Relaxed surfaces of La2Ir5B4 (Fmmm)

Miller indices refer to the conventional cell with roughly a = 5.6 Å, b = 10.1 Å, c = 11.3 Å. A slab's termination, or an adsorbate's site, needn't be the most stable one. Unless it was free, the lattice is the bulk crystal's, which may come from another functional.

A (010) slab (24 B, 30 Ir and 12 La atoms), relaxed in r2SCAN:
66
Lattice="5.5578 0 0 0 11.3533 0 0 0 30.7867" pbc="T T F"
La 0 4.063 7.89
Ir 2.779 5.677 7.914
La 0 7.29 7.89
B 2.779 4.216 9.343
B 2.779 7.137 9.343
B 0 1.4 9.725
B 0 9.953 9.725
Ir 1.413 2.822 10.275
Ir 4.145 2.822 10.275
Ir 1.413 8.531 10.275
Ir 4.145 8.531 10.275
Ir 1.381 5.677 10.363
Ir 4.176 5.677 10.363
Ir 1.384 0 10.471
Ir 4.174 0 10.471
B 0 4.189 11.193
B 0 7.164 11.193
B 2.779 1.505 11.253
B 2.779 9.848 11.253
La 2.779 4.073 12.826
La 2.779 7.281 12.826
Ir 2.779 0 12.92
La 0 1.634 12.86
Ir 0 5.677 12.865
La 0 9.719 12.86
B 2.779 1.474 14.513
B 0 4.211 14.496
B 0 7.142 14.496
B 2.779 9.879 14.513
Ir 1.392 0 15.407
Ir 4.166 0 15.407
Ir 1.391 2.838 15.393
Ir 4.167 2.838 15.393
Ir 1.392 5.677 15.379
Ir 4.166 5.677 15.379
Ir 1.391 8.515 15.393
Ir 4.167 8.515 15.393
B 0 1.466 16.29
B 2.779 4.202 16.273
B 2.779 7.151 16.273
B 0 9.888 16.29
Ir 0 0 17.921
La 0 4.042 17.927
Ir 2.779 5.677 17.867
La 0 7.311 17.927
La 2.779 1.604 17.961
La 2.779 9.749 17.961
B 2.779 4.172 19.533
B 2.779 7.182 19.533
B 0 1.487 19.594
B 0 9.866 19.594
Ir 1.384 5.677 20.315
Ir 4.174 5.677 20.315
Ir 1.381 0 20.424
Ir 4.176 0 20.424
Ir 1.413 2.854 20.511
Ir 4.145 2.854 20.511
Ir 1.413 8.499 20.511
Ir 4.145 8.499 20.511
B 0 4.276 21.062
B 0 7.077 21.062
B 2.779 1.46 21.444
B 2.779 9.893 21.444
Ir 2.779 0 22.872
La 0 1.614 22.897
La 0 9.74 22.897

A (010) slab (12 B, 15 Ir and 6 La atoms), relaxed in r2SCAN with the first 11 atoms held:
33
Lattice="5.5578 0 0 2.7789 5.6767 0 0 0 29.1555" pbc="T T F"
Ir 2.779 0 12.869
La 5.558 1.606 12.869
La 2.779 4.07 12.869
B 2.779 1.475 14.5
B 5.558 4.202 14.5
Ir 1.389 0 15.393
Ir 4.168 0 15.393
Ir 1.389 2.838 15.393
Ir 4.168 2.838 15.393
B 5.558 1.475 16.287
B 2.779 4.202 16.287
La 2.779 1.573 7.839
La 5.558 4.104 7.839
Ir 0 0 7.963
B 5.558 1.509 9.35
B 2.779 4.167 9.35
Ir 1.389 2.838 10.323
Ir 4.168 2.838 10.323
Ir 1.386 0 10.404
Ir 4.172 0 10.404
B 2.779 1.463 11.208
B 5.558 4.213 11.208
Ir 0 0 17.894
La 2.779 1.623 17.944
La 5.558 4.053 17.944
B 5.558 1.52 19.559
B 2.779 4.157 19.559
Ir 1.401 0 20.351
Ir 4.157 0 20.351
Ir 1.389 2.838 20.48
Ir 4.168 2.838 20.48
B 2.779 1.413 21.068
B 5.558 4.264 21.068

A (011) slab (12 B, 15 Ir and 6 La atoms), relaxed in r2SCAN with the first 13 atoms held:
33
Lattice="5.5578 0 0 0 7.5971 0 0 0 26.4516" pbc="T T F"
La 2.779 6.397 11.086
B 2.779 3.373 11.593
Ir 1.389 1.678 11.905
Ir 4.168 1.678 11.905
B 0 7.579 12.218
La 0 4.556 12.724
B 2.779 1.169 13.553
Ir 2.779 3.355 13.791
Ir 1.389 7.154 13.791
Ir 4.168 7.154 13.791
B 2.779 5.541 14.03
La 0 2.155 14.859
B 0 6.729 15.365
B 0 7.4 7.913
Ir 1.416 6.051 8.395
Ir 4.141 6.051 8.395
La 2.779 1.204 8.584
B 2.779 4.456 8.556
B 0 5.351 9.801
Ir 1.399 3.75 9.992
Ir 4.158 3.75 9.992
Ir 0 0.084 10.084
B 0 2.174 10.198
Ir 1.391 5.012 15.63
Ir 4.167 5.012 15.63
B 2.779 3.267 16.037
La 2.779 0.277 16.601
B 0 4.527 17.343
Ir 0 6.798 17.381
Ir 1.324 2.874 17.515
Ir 4.234 2.874 17.515
B 0 1.187 17.862
La 2.779 5.01 18.537

A (133) slab (40 B, 50 Ir and 20 La atoms), relaxed in r2SCAN:
110
Lattice="9.7463 0 0 4.5154 14.2654 0 0 0 27.0969" pbc="T T F"
Ir 6.757 13.537 8.267
B 5.128 12.255 8.448
Ir 4.583 10.302 8.547
La 11.976 12.705 8.508
Ir 7.228 3.188 8.573
La 4.904 5.457 8.593
La 2.49 2.24 8.841
B 7.987 5.136 8.772
B 10.914 5.475 8.8
B 8.466 12.505 8.757
Ir 9.699 0.027 9.14
Ir 11.923 7.159 9.135
La 9.514 9.33 9.069
Ir 4.745 0.127 9.154
B 8.851 2.012 9.168
B 5.557 2.124 9.189
Ir 7.153 6.986 9.249
B 6.235 9.138 9.216
B 2.964 9.286 9.305
Ir 9.699 3.991 9.472
Ir 7.093 11.052 9.472
Ir 7.186 0.926 10.193
Ir 4.603 8.02 10.15
Ir 9.44 11.957 10.625
Ir 2.31 4.808 10.659
La 9.511 6.693 11.048
B 2.97 6.807 11.017
B 10.105 13.96 11.024
B 13.381 13.967 10.999
B 6.255 6.832 11.056
La 6.917 13.902 11.112
Ir 4.754 1.757 11.348
Ir 9.581 1.785 11.29
La 7.105 3.888 11.336
Ir 7.008 8.898 11.288
Ir 11.885 8.89 11.296
La 4.504 11.034 11.289
B 3.948 3.725 11.423
B 11.083 10.865 11.408
B 10.366 3.782 11.502
B 7.754 10.941 11.494
Ir 4.64 5.714 11.814
Ir 11.775 12.85 11.789
Ir 2.256 2.609 12.406
Ir 9.405 9.724 12.372
Ir 7.011 6.619 13.01
Ir 4.398 13.745 12.972
B 3.917 1.43 13.299
B 0.617 1.484 13.312
B 7.743 8.62 13.335
B 11.049 8.554 13.274
La 7.127 1.36 13.407
La 4.523 8.505 13.396
Ir 6.904 10.624 13.535
Ir 11.781 10.611 13.53
Ir 4.62 3.494 13.567
Ir 9.496 3.482 13.561
La 2.13 5.601 13.701
La 9.273 12.745 13.69
B 8.657 5.486 13.762
B 5.351 5.551 13.823
B 6.037 12.622 13.785
B 12.483 12.676 13.798
Ir 2.255 0.36 14.125
Ir 9.389 7.487 14.087
Ir 6.995 4.381 14.724
Ir 4.397 11.496 14.691
Ir 4.625 1.256 15.308
Ir 11.76 8.391 15.283
B 8.646 3.164 15.603
B 6.034 10.324 15.594
B 5.317 3.24 15.689
B 12.452 10.38 15.674
Ir 11.646 12.348 15.749
La 2.149 3.072 15.808
Ir 4.515 5.216 15.801
Ir 9.393 5.208 15.809
La 9.295 10.217 15.761
Ir 6.82 12.32 15.806
La 9.483 0.204 15.985
B 10.145 7.274 16.041
La 6.89 7.412 16.049
B 3.019 0.138 16.098
B 6.295 0.146 16.073
B 3.683 7.299 16.079
Ir 4.344 9.297 16.438
Ir 6.96 2.149 16.472
Ir 2.051 6.085 16.947
Ir 9.215 13.179 16.904
Ir 9.307 3.053 17.625
Ir 6.701 10.115 17.625
B 3.69 4.819 17.792
Ir 9.247 7.119 17.848
B 10.165 4.968 17.88
B 10.844 11.982 17.908
B 7.549 12.094 17.929
Ir 11.655 13.978 17.943
La 6.887 4.776 18.028
Ir 4.477 6.947 17.962
Ir 6.701 14.078 17.957
B 7.934 1.6 18.34
B 5.486 8.631 18.297
B 8.414 8.969 18.325
La 4.164 11.866 18.256
Ir 2.071 3.803 18.55
La 11.496 8.649 18.504
Ir 9.172 10.917 18.523
La 4.424 1.401 18.589
B 1.525 1.85 18.649
Ir 9.643 0.569 18.83

A (012) slab (40 B, 50 Ir and 20 La atoms), relaxed in r2SCAN:
110
Lattice="11.1155 0 0 2.7789 11.584 0 0 0 28.0108" pbc="T T F"
Ir 2.781 11.458 8.192
B 2.773 3.601 8.376
B 8.343 3.586 8.376
B 2.768 9.466 8.354
B 8.339 9.431 8.499
La 5.576 5.327 8.633
La 11.09 5.3 8.627
La 5.692 11.145 8.684
La 10.987 11.145 8.683
Ir 4.184 8.093 9.109
Ir 6.937 8.106 9.128
Ir 9.743 8.106 9.132
Ir 12.477 8.091 9.112
Ir 1.366 2.385 9.183
Ir 4.217 2.44 9.221
Ir 6.901 2.43 9.226
Ir 9.75 2.378 9.188
B 8.341 6.635 9.727
B 2.772 6.659 9.73
B 5.557 0.857 9.804
B 11.117 0.8 9.941
Ir 2.756 4.581 10.26
Ir 8.358 4.564 10.275
B 5.559 8.295 10.676
B 11.112 8.298 10.69
B 2.774 2.269 10.764
B 8.343 2.265 10.774
La 2.781 9.62 11.25
La 8.336 9.607 11.345
Ir 1.408 0.801 11.536
Ir 4.171 0.786 11.487
Ir 6.944 0.78 11.492
Ir 9.711 0.796 11.54
Ir 4.172 6.633 11.543
Ir 6.943 6.625 11.544
Ir 9.733 6.634 11.556
Ir 12.498 6.643 11.554
La 5.553 3.718 11.679
La 11.121 3.692 11.664
B 5.564 10.928 12.258
B 11.11 10.924 12.261
B 2.776 5.174 12.362
B 8.339 5.174 12.367
Ir 5.553 8.8 12.801
Ir 11.12 8.806 12.815
B 5.557 0.894 13.11
B 11.117 0.903 13.143
B 5.556 6.661 13.223
B 11.117 6.662 13.229
La 8.329 2.383 13.842
La 2.787 2.366 13.862
Ir 1.398 5.209 14.006
Ir 4.16 5.213 14.005
Ir 6.95 5.213 14.005
Ir 9.724 5.209 14.006
Ir 4.168 11.003 14.005
Ir 6.946 11.005 13.998
Ir 9.726 11.003 14.005
Ir 12.506 11.001 14.013
La 2.771 8.056 14.149
La 8.345 8.038 14.168
B 5.556 3.76 14.782
B 11.117 3.76 14.788
B 5.556 9.518 14.868
B 11.116 9.528 14.9
Ir 5.554 1.615 15.196
Ir 11.12 1.621 15.21
B 2.782 5.248 15.649
B 8.335 5.248 15.644
B 8.342 11.081 15.75
B 2.772 11.078 15.753
La 5.552 6.73 16.347
La 11.12 6.704 16.332
Ir 1.386 3.788 16.468
Ir 4.175 3.779 16.457
Ir 6.941 3.788 16.455
Ir 9.73 3.797 16.467
Ir 4.15 9.62 16.475
Ir 6.962 9.626 16.47
Ir 9.73 9.641 16.519
Ir 12.502 9.636 16.524
La 8.337 0.815 16.666
La 2.777 0.802 16.761
B 2.783 8.152 17.247
B 8.33 8.157 17.237
B 5.562 2.123 17.321
B 11.114 2.126 17.335
Ir 8.316 5.858 17.736
Ir 2.802 5.84 17.751
B 5.557 9.622 18.07
B 11.116 9.565 18.207
B 2.785 3.762 18.281
B 8.332 3.786 18.284
Ir 4.192 8.036 18.828
Ir 6.923 8.043 18.823
Ir 9.772 7.992 18.785
Ir 12.457 7.982 18.79
Ir 1.374 2.329 18.902
Ir 4.196 2.33 18.899
Ir 6.93 2.316 18.879
Ir 9.737 2.316 18.883
La 2.644 10.861 19.327
La 8.465 10.861 19.328
La 5.583 5.122 19.384
La 11.097 5.094 19.378
B 8.334 0.991 19.512
B 2.785 6.82 19.635
B 8.331 6.835 19.635
B 2.789 0.955 19.657
Ir 5.555 10.548 19.819
